Relaxed point defects in CaAl2O4 (P21/c)

Each is one defect in a periodic cell, named by the atoms that it adds and removes. Nearby atoms may have rearranged, and its site needn't be the most stable one. Unless it was free, the lattice is the bulk crystal's, which may come from another functional.

One interstitial H atom (Al16Ca8HO32, net moment 1 μB), relaxed in r2SCAN with the lattice free:
57
Lattice="7.9403 0.0088 -0.0113 0.0095 8.6205 -0.0265 -0.851 17.2085 10.1854" pbc="T T T"
O 2.057 3.586 0.386
O 1.678 9.189 0.361
O 3.847 7.371 0.52
O 1.165 6.397 0.712
H 3.59 5.469 1.117
Al 2.24 7.701 1.143
Al 5.463 7.795 1.087
Al 6.025 4.821 1.325
Ca -0.069 10.515 1.257
Al 1.317 4.801 1.422
Ca 3.583 10.675 1.471
O 7.628 4.228 1.733
O 5.536 9.269 2.048
O 5.898 6.418 2.098
O 5.037 12.293 2.171
O 2.558 8.045 2.84
O 1.569 10.704 2.97
O 1.974 13.565 3.047
O -0.1 8.438 3.374
Ca 3.929 6.384 3.632
Al 1.482 9.102 3.734
Al 6.232 9.085 3.667
Ca 7.611 14.75 3.755
Al 5.298 11.969 3.883
Al 2.076 12.064 3.97
O 6.387 10.689 4.356
O 3.692 11.554 4.435
O 5.831 13.478 4.656
O 5.406 16.557 4.676
O 1.721 9.241 5.465
O 1.263 12.323 5.515
O 3.401 14.278 5.741
O 0.71 15.109 5.827
Al 5.014 13.747 6.195
Al 1.801 13.828 6.292
Ca -0.525 11.052 6.418
Al 5.636 16.709 6.407
Al 0.893 16.725 6.478
Ca 3.163 19.429 6.54
O 7.222 17.357 6.787
O 5.08 12.26 7.142
O 5.538 15.112 7.182
O 4.569 17.779 7.292
O 1.174 19.411 8.045
O 2.105 22.105 7.974
O 1.599 16.569 8.097
O -0.531 21.639 8.411
Ca 3.538 15.146 8.646
Al 5.793 21.048 8.736
Al 1.051 20.999 8.832
Ca -0.727 15.353 8.868
Al 4.873 18.15 8.99
Al 1.676 18.053 9.052
O 5.963 19.446 9.414
O 3.276 18.592 9.549
O 5.451 16.662 9.775
O 4.983 22.205 9.772

One interstitial N atom (Al32Ca16NO64, net moment 1 μB), relaxed in r2SCAN with the lattice free:
113
Lattice="-7.9531 -8.6222 0.0093 -7.9528 8.622 0.0337 -22.9745 -0.0148 -10.1884" pbc="T T T"
O -28.842 -5.004 -9.781
O -37.124 0.61 -9.774
O -28.853 3.574 -9.775
O -29.229 0.549 -9.74
O -27.067 -1.379 -9.511
O -35.086 -1.306 -9.484
O -29.682 6.333 -9.544
O -29.766 -2.231 -9.419
Al -28.668 -0.948 -8.962
Al -25.439 -0.868 -9.011
Al -33.468 -0.834 -9.011
Ca -22.955 1.883 -8.949
Al -28.787 7.719 -8.92
Al -24.901 -3.831 -8.798
Ca -30.994 1.85 -8.847
Al -29.619 4.782 -8.76
Al -24.876 4.816 -8.793
Ca -27.331 -6.568 -8.71
Al -29.62 -3.828 -8.729
Ca -27.35 2.071 -8.691
O -23.287 -4.42 -8.405
O -23.283 4.189 -8.401
O -22.939 -0.448 -8.113
O -25.534 0.618 -8.055
O -33.356 0.655 -8.068
O -25.021 -2.257 -7.991
O -24.992 6.418 -8.033
O -25.941 -4.927 -7.913
O -25.953 3.745 -7.918
O -28.416 -0.6 -7.252
O -20.375 -0.564 -7.257
O -20.976 -3.667 -7.164
O -29.34 2.099 -7.163
O -21.354 2.098 -7.162
O -20.947 4.945 -7.128
O -31.048 -0.13 -6.77
N -23.088 -0.087 -6.814
Ca -19.02 -2.252 -6.582
Ca -27.001 -2.241 -6.537
Al -16.756 0.477 -6.49
Al -29.457 0.505 -6.385
Al -24.865 0.5 -6.44
Ca -23.303 -2.664 -6.336
Al -21.352 0.533 -6.336
Ca -23.325 6.171 -6.337
Al -20.903 -5.152 -6.201
Al -17.713 3.347 -6.215
Al -25.663 3.389 -6.216
Al -20.886 3.474 -6.159
O -24.604 2.079 -5.752
O -16.607 2.07 -5.782
O -19.306 -5.654 -5.678
O -19.301 2.935 -5.627
O -17.14 -3.749 -5.461
O -17.559 -0.689 -5.452
O -25.61 -0.675 -5.397
O -17.144 4.837 -5.423
O -21.785 -4.839 -4.699
O -13.35 0.685 -4.694
O -21.254 0.667 -4.609
O -21.765 3.748 -4.65
O -19.594 -2.96 -4.454
O -19.6 5.646 -4.427
O -22.276 -2.084 -4.331
O -14.323 -2.09 -4.324
Al -17.994 -3.465 -3.936
Al -21.187 -3.375 -3.877
Al -13.243 -3.389 -3.885
Al -18.002 5.147 -3.906
Ca -15.596 -6.159 -3.751
Al -17.368 -0.511 -3.716
Al -14.148 -0.482 -3.657
Al -9.43 -0.52 -3.718
Ca -15.566 2.444 -3.747
Al -22.116 -0.495 -3.614
Ca -11.877 2.23 -3.57
Ca -19.848 2.255 -3.49
O -7.828 0.12 -3.384
O -15.768 0.104 -3.303
O -17.927 -4.949 -2.98
O -17.931 3.667 -2.952
O -17.5 -2.104 -2.935
O -9.547 -2.11 -2.94
O -10.446 0.604 -2.855
O -18.41 0.59 -2.845
O -12.946 -3.766 -2.185
O -12.949 4.889 -2.183
O -13.933 -6.427 -2.086
O -13.401 -0.629 -2.059
O -13.88 2.217 -2.094
O -5.531 -0.66 -2.03
O -15.607 -4.17 -1.71
O -15.599 4.436 -1.673
Al -9.262 -4.799 -1.378
Ca -11.569 -2.102 -1.39
Al -9.261 3.829 -1.372
Ca -11.527 6.533 -1.404
Al -14.03 -4.831 -1.31
Ca -15.796 -1.837 -1.292
Al -14.003 3.803 -1.3
Al -10.188 -7.701 -1.166
Ca -7.874 -1.865 -1.249
Al -10.153 0.942 -1.152
Al -5.451 0.839 -1.098
Al -13.329 0.855 -1.109
O -9.097 -6.411 -0.715
O -3.84 1.381 -0.65
O -9.048 2.22 -0.71
O -11.742 1.429 -0.626
O -9.643 -0.562 -0.357
O -1.704 -0.583 -0.401
O -10.072 -3.648 -0.33
O -10.093 4.95 -0.311

One interstitial Ni atom (Al32Ca16NiO64), relaxed in r2SCAN with the lattice free:
113
Lattice="-8.0028 -8.6231 0.0378 -7.9676 8.5903 0.0073 -23.0661 -0.0293 -10.1866" pbc="T T T"
O -28.919 -4.982 -9.813
O -29.377 0.532 -9.764
O -28.926 3.603 -9.808
O -37.281 0.532 -9.7
O -35.191 -1.455 -9.499
O -27.278 -1.451 -9.52
O -29.972 -2.252 -9.405
O -29.898 6.371 -9.422
Al -28.862 -0.975 -8.971
Al -33.584 -0.911 -9.04
Al -25.689 -0.906 -9.018
Al -28.775 7.634 -8.974
Ca -31.147 1.822 -8.856
Al -29.756 -3.865 -8.753
Al -24.991 -3.83 -8.824
Ca -23.155 1.785 -8.814
Al -29.729 4.76 -8.761
Al -24.943 4.761 -8.848
Ca -27.484 -6.561 -8.692
Ca -27.453 2.056 -8.703
O -23.383 -4.427 -8.415
O -23.356 4.12 -8.448
O -33.534 0.572 -8.091
O -25.591 0.582 -8.078
O -25.055 6.359 -8.074
O -26.05 -4.919 -7.954
O -25.14 -2.252 -8.02
O -26.004 3.677 -7.973
O -28.544 -0.626 -7.269
O -20.54 -0.617 -7.267
O -20.996 -3.682 -7.181
O -29.458 2.071 -7.187
O -21.477 2.067 -7.194
O -21.037 4.914 -7.173
O -23.205 -0.147 -6.857
O -31.176 -0.158 -6.819
Ca -19.089 -2.245 -6.58
Ca -27.136 -2.263 -6.545
Al -24.829 0.43 -6.488
Al -16.831 0.452 -6.533
Ca -23.442 -2.481 -6.373
Al -29.589 0.478 -6.411
Al -21.612 0.473 -6.415
Ca -23.39 6.125 -6.397
Al -25.715 3.328 -6.269
Al -17.778 3.347 -6.291
Al -20.932 -5.155 -6.228
Al -20.974 3.437 -6.209
O -16.668 2.067 -5.891
O -24.633 2.035 -5.821
O -19.346 -5.696 -5.719
O -19.368 2.922 -5.71
O -17.191 -3.773 -5.485
O -17.614 -0.696 -5.467
O -25.617 -0.735 -5.439
O -17.173 4.794 -5.447
O -21.763 -4.841 -4.709
O -21.458 0.672 -4.679
O -13.412 0.686 -4.724
O -21.82 3.721 -4.684
O -19.662 5.63 -4.465
O -19.62 -2.941 -4.438
O -22.342 -2.098 -4.361
O -14.37 -2.076 -4.371
Ca -15.545 2.608 -3.994
Al -18.068 5.102 -3.95
Al -18.021 -3.488 -3.95
Al -21.226 -3.358 -3.901
Al -13.298 -3.376 -3.903
Ca -15.607 -6.194 -3.793
Al -17.472 -0.535 -3.724
Al -14.191 -0.485 -3.673
Al -9.462 -0.53 -3.746
Al -22.225 -0.512 -3.631
Ca -19.945 2.187 -3.583
Ca -11.907 2.214 -3.624
O -15.835 0.149 -3.401
O -7.876 0.109 -3.353
O -17.99 -4.975 -2.997
O -17.488 -2.135 -2.958
O -9.582 -2.123 -2.969
O -18.041 3.628 -2.981
O -18.709 0.385 -2.878
O -10.518 0.564 -2.88
O -13.022 -3.743 -2.2
O -12.995 4.896 -2.231
O -13.963 -6.431 -2.086
O -13.473 -0.651 -2.069
O -5.577 -0.662 -2.05
O -13.875 2.211 -2.146
Ni -16.096 1.189 -1.848
O -15.673 -4.215 -1.692
O -15.649 4.395 -1.734
Ca -11.567 6.526 -1.48
Al -9.288 -4.832 -1.41
Ca -11.581 -2.122 -1.449
Al -14.037 3.795 -1.354
Al -9.283 3.789 -1.413
Al -14.076 -4.832 -1.318
Ca -7.909 -1.864 -1.287
Al -10.292 -7.789 -1.19
Ca -15.96 -1.898 -1.188
Al -10.239 0.906 -1.169
Al -13.452 0.829 -1.099
Al -5.473 0.83 -1.113
O -9.141 2.189 -0.715
O -9.181 -6.43 -0.612
O -11.834 1.328 -0.603
O -3.858 1.338 -0.628
O -10.096 -3.68 -0.357
O -1.827 -0.663 -0.373
O -9.697 -0.6 -0.391
O -10.084 4.95 -0.367

One interstitial B atom (Al32BCa16O64, net moment 1 μB), relaxed in r2SCAN with the lattice free:
113
Lattice="-7.9866 -8.6349 0.0085 -7.9758 8.6253 0.0402 -23.0522 -0.0327 -10.21" pbc="T T T"
O -29.262 -5.231 -9.874
O -37.312 0.46 -9.793
O -29.343 0.477 -9.789
O -29.049 3.578 -9.826
O -27.14 -1.325 -9.6
O -29.746 -2.357 -9.504
O -35.192 -1.428 -9.548
O -29.922 6.31 -9.467
O -26.585 -4.502 -9.074
Al -24.996 -3.702 -9.024
Al -28.751 -1.007 -9.016
Al -33.597 -0.87 -9.049
Al -25.56 -0.808 -9.046
Al -28.826 7.587 -8.999
Ca -31.138 1.78 -8.911
Ca -22.991 1.852 -8.903
Ca -27.483 -6.706 -8.834
Al -29.627 -3.927 -8.769
Ca -27.429 2.126 -8.697
Al -29.863 4.716 -8.75
Al -24.818 4.852 -8.712
O -23.532 -4.525 -8.474
O -25.024 -2.187 -8.089
O -33.548 0.631 -8.118
O -23.221 4.368 -8.09
O -25.632 0.617 -8.016
O -25.908 3.7 -7.966
O -25.113 6.445 -8.002
B -26.905 -4.499 -7.715
O -28.407 -4.042 -7.403
O -28.591 -0.728 -7.286
O -20.58 -0.699 -7.322
O -21.125 -3.751 -7.201
O -29.452 2.039 -7.214
O -21.344 2.002 -7.18
O -23.188 -0.109 -6.878
O -31.215 -0.119 -6.829
Ca -19.148 -2.281 -6.575
Ca -26.989 -2.115 -6.465
Al -24.784 0.486 -6.471
Al -16.869 0.507 -6.545
Al -29.597 0.442 -6.44
Al -21.582 0.422 -6.415
Ca -23.491 -2.496 -6.294
Al -21.004 -5.219 -6.233
Al -25.733 3.352 -6.238
Ca -23.569 6.223 -6.246
Al -20.793 3.299 -6.136
Al -17.861 3.395 -6.077
O -16.693 2.101 -5.868
O -19.377 -5.698 -5.785
O -24.652 2.071 -5.751
O -17.291 -3.754 -5.488
O -17.65 -0.671 -5.489
O -25.48 -0.723 -5.392
O -19.34 2.869 -5.276
O -17.072 4.753 -5.19
O -13.35 0.613 -4.765
O -21.854 3.825 -4.828
O -21.796 -4.927 -4.68
O -21.449 0.646 -4.675
O -19.716 -2.949 -4.442
O -14.367 -2.099 -4.378
O -19.648 5.69 -4.442
O -22.372 -2.126 -4.298
Al -18.112 -3.459 -3.955
Al -13.282 -3.399 -3.951
Al -21.291 -3.428 -3.86
Ca -15.514 -6.212 -3.832
Al -17.416 -0.475 -3.75
Ca -15.64 2.508 -3.836
Al -18.092 5.131 -3.815
Al -14.203 -0.496 -3.7
Al -9.403 -0.523 -3.694
Al -22.178 -0.534 -3.597
Ca -11.939 2.199 -3.627
O -15.809 0.148 -3.427
Ca -19.915 2.19 -3.307
O -7.817 0.065 -3.235
O -18.112 -4.929 -2.994
O -17.568 -2.077 -3.007
O -9.635 -2.091 -2.893
O -10.454 0.621 -2.902
O -18.393 0.613 -2.787
O -18.178 3.725 -2.765
O -12.995 -3.811 -2.241
O -13.021 4.837 -2.154
O -13.953 -6.485 -2.078
O -13.492 -0.7 -2.089
O -5.398 -0.649 -2.081
O -13.972 2.139 -2.147
O -15.632 -4.305 -1.953
O -15.676 4.376 -1.865
Al -9.258 3.839 -1.477
Al -14.089 -4.87 -1.359
Ca -11.61 -2.134 -1.445
Al -14.126 3.721 -1.36
Ca -11.573 6.502 -1.447
Al -9.272 -4.789 -1.336
Ca -15.977 -1.937 -1.261
Ca -7.97 -1.923 -1.228
Al -10.224 0.947 -1.185
Al -10.183 -7.658 -1.118
Al -13.461 0.779 -1.143
Al -5.424 0.802 -1.083
O -11.854 1.304 -0.686
O -9.188 2.273 -0.701
O -9.127 -6.361 -0.601
O -3.829 1.418 -0.629
O -9.754 5.227 -0.508
O -9.671 -0.529 -0.347
O -1.619 -0.478 -0.323
O -9.848 -3.547 -0.235
